Relaxed surfaces of Ca8GeSb (P4mm)

Miller indices refer to the conventional cell with roughly a = 5.2 Å, c = 13.2 Å. A slab's termination, or an adsorbate's site, needn't be the most stable one. Unless it was free, the lattice is the bulk crystal's, which may come from another functional.

A (001) slab (16 Ca, 2 Ge and 2 Sb atoms), relaxed in r2SCAN+rVV10 with the first 10 atoms held:
20
Lattice="7.2941 0 0 0 7.2941 0 0 0 25.5608" pbc="T T F"
Ca 1.824 1.824 10.673
Ca 5.471 1.824 10.673
Ca 1.824 5.471 10.673
Ca 5.471 5.471 10.673
Ge 0 0 12.473
Ge 3.647 3.647 12.473
Ca 1.824 1.824 14.148
Ca 5.471 1.824 14.148
Ca 1.824 5.471 14.148
Ca 5.471 5.471 14.148
Ca 3.088 0.001 7.548
Ca 0.559 3.648 7.548
Ca 6.704 0 7.563
Ca 4.237 3.647 7.563
Sb 3.646 0.001 16.098
Sb 0.001 3.648 16.098
Ca 5.924 1.37 17.905
Ca 2.277 2.278 17.905
Ca 5.017 5.017 17.905
Ca 1.37 5.925 17.905

A (001) slab (8 Ca, 1 Ge and 1 Sb atoms), relaxed in r2SCAN+rVV10 with the first 3 atoms held:
10
Lattice="5.1577 0 0 0 5.1577 0 0 0 25.5035" pbc="T T F"
Ca 2.579 0 10.985
Ca 0 2.579 10.985
Sb 2.579 2.579 12.895
Ca 2.579 0 7.556
Ca 0 2.579 7.556
Ge 0 0 9.229
Ca 2.579 0 14.878
Ca 0 2.579 14.878
Ca 0 0 17.79
Ca 2.579 2.579 17.901

A (101) slab (24 Ca, 3 Ge and 3 Sb atoms), relaxed in r2SCAN+rVV10 with the first 12 atoms held:
30
Lattice="5.1577 0 0 0 14.4983 0 0 0 29.2663" pbc="T T F"
Ca 0 11.86 12.116
Ca 2.579 5.175 12.33
Ca 0 0.61 13.352
Ca 0 7.987 13.401
Sb 2.579 2.395 14.031
Ca 2.579 10.943 14.526
Ca 0 4.258 14.74
Ge 0 12.626 15.166
Ca 2.579 7.16 15.845
Ca 2.579 14.191 15.762
Ca 0 10.026 16.936
Ca 2.579 3.34 17.151
Ca 2.579 6.911 7.531
Ca 0 9.775 8.418
Ca 0 2.373 8.644
Sb 2.579 4.144 9.132
Ca 2.579 12.843 9.593
Ca 0 6.056 9.948
Ge 0 14.464 10.353
Ca 2.579 1.537 11.008
Ca 2.579 9.006 10.957
Ca 0 13.321 18.138
Ca 0 6.113 18.299
Sb 2.579 0.557 18.935
Ca 2.579 9.075 19.233
Ca 0 2.39 19.674
Ge 0 10.851 19.899
Ca 2.579 12.281 20.576
Ca 2.579 5.439 20.894
Ca 0 8.51 21.671

A (102) slab (24 Ca, 3 Ge and 3 Sb atoms), relaxed in r2SCAN+rVV10 with the first 10 atoms held:
30
Lattice="5.1577 0 0 0 17.0296 0 0 0 25.6449" pbc="T T F"
Ca 2.579 14.003 11.614
Ca 0 1.301 11.667
Ca 2.579 10.001 11.808
Ca 2.579 5.968 11.979
Ge 0 15.435 12.704
Sb 2.579 2.82 12.824
Ca 0 12.441 13.666
Ca 2.579 16.768 13.719
Ca 0 8.362 13.802
Ca 0 4.406 14.031
Ca 2.579 0.298 7.571
Ca 0 4.368 7.648
Ca 2.579 13.287 7.588
Ca 2.579 9.14 7.903
Ge 0 1.563 8.611
Sb 2.579 5.955 8.578
Ca 0 15.575 9.554
Ca 2.579 2.962 9.711
Ca 0 11.5 9.694
Ca 0 7.468 9.959
Ca 2.579 10.903 15.571
Ca 0 15.177 15.743
Ca 2.579 6.902 15.972
Ca 2.579 2.804 16.068
Ge 0 12.32 16.768
Sb 2.579 16.651 17.032
Ca 0 9.469 17.704
Ca 2.579 13.504 17.824
Ca 0 5.027 18.007
Ca 0 1.128 18.065

A (201) slab (40 Ca, 5 Ge and 5 Sb atoms), relaxed in r2SCAN+rVV10 with the first 18 atoms held:
50
Lattice="5.1577 0 0 0 27.5863 0 0 0 27.6868" pbc="T T F"
Ca 2.579 12.467 11.927
Ca 0 26.26 11.927
Ge 0 14.235 12.264
Ca 0 2.088 12.577
Ca 2.579 15.881 12.577
Sb 2.579 3.964 12.934
Ca 0 5.922 13.306
Ca 2.579 19.715 13.306
Ca 2.579 8.972 13.887
Ca 0 22.671 13.869
Ca 0 11.985 14.46
Ca 2.579 25.778 14.46
Ge 0 27.546 14.797
Ca 2.579 1.606 15.11
Ca 0 15.399 15.11
Sb 2.579 17.275 15.467
Ca 2.579 5.44 15.84
Ca 0 19.233 15.84
Ca 0 2.939 7.639
Sb 2.579 4.774 7.82
Ca 0 6.728 8.07
Ca 2.579 20.614 8.283
Ca 2.579 9.902 8.658
Ca 0 23.588 8.654
Ca 2.579 26.77 9.28
Ca 0 12.78 9.492
Ge 0 0.901 9.756
Ca 2.579 2.554 10.12
Ca 0 16.445 10.135
Sb 2.579 18.234 10.384
Ca 2.579 6.369 10.69
Ca 0 20.235 10.824
Ca 0 9.301 11.238
Ca 2.579 23.27 11.285
Ca 0 8.379 16.495
Ca 2.579 22.259 16.481
Ca 2.579 11.463 16.881
Ca 0 25.285 17.015
Ge 0 13.278 17.238
Ca 0 1.166 17.596
Ca 2.579 14.839 17.726
Sb 2.579 3.037 18.046
Ca 2.579 18.814 18.393
Ca 0 4.954 18.483
Ca 0 21.721 19.051
Ca 2.579 8.151 19.157
Ca 0 11.305 19.395
Ca 2.579 24.859 19.643
Ge 0 26.637 19.729
Ca 2.579 0.65 20.162

A (103) slab (32 Ca, 4 Ge and 4 Sb atoms), relaxed in r2SCAN+rVV10 with the first 19 atoms held:
40
Lattice="5.1577 0 0 0 20.5673 0 0 0 29.6304" pbc="T T F"
Ca 0 0.43 11.824
Ca 0 10.804 11.927
Ge 0 17.954 12.262
Ca 0 14.828 12.607
Ca 2.579 4.941 13.061
Sb 2.579 1.688 13.26
Ca 2.579 19.057 13.523
Ca 2.579 8.927 13.698
Ca 2.579 12.888 14.306
Ca 0 3.001 14.76
Ca 0 17.117 15.221
Ca 0 6.924 15.325
Ge 0 14.074 15.66
Ca 0 10.947 16.005
Ca 2.579 1.061 16.459
Sb 2.579 18.376 16.658
Ca 2.579 15.177 16.92
Ca 2.579 5.047 17.096
Ca 2.579 9.007 17.704
Ca 2.579 0.27 7.701
Ca 0 4.222 8.498
Ge 0 1.266 8.868
Ca 0 18.723 9.237
Sb 2.579 5.611 9.703
Ca 2.579 8.858 9.699
Ca 2.579 12.966 10.187
Ca 2.579 2.481 10.268
Ca 2.579 16.829 10.964
Ca 0 6.799 11.369
Ca 0 19.652 18.251
Ca 0 13.177 18.583
Ca 0 3.015 18.695
Ge 0 10.175 19.068
Ca 0 7.183 19.439
Ca 2.579 17.628 19.846
Sb 2.579 14.347 20.134
Ca 2.579 11.146 20.358
Ca 2.579 1.038 20.549
Ca 0 15.554 21.484
Ca 0 19.297 22.178
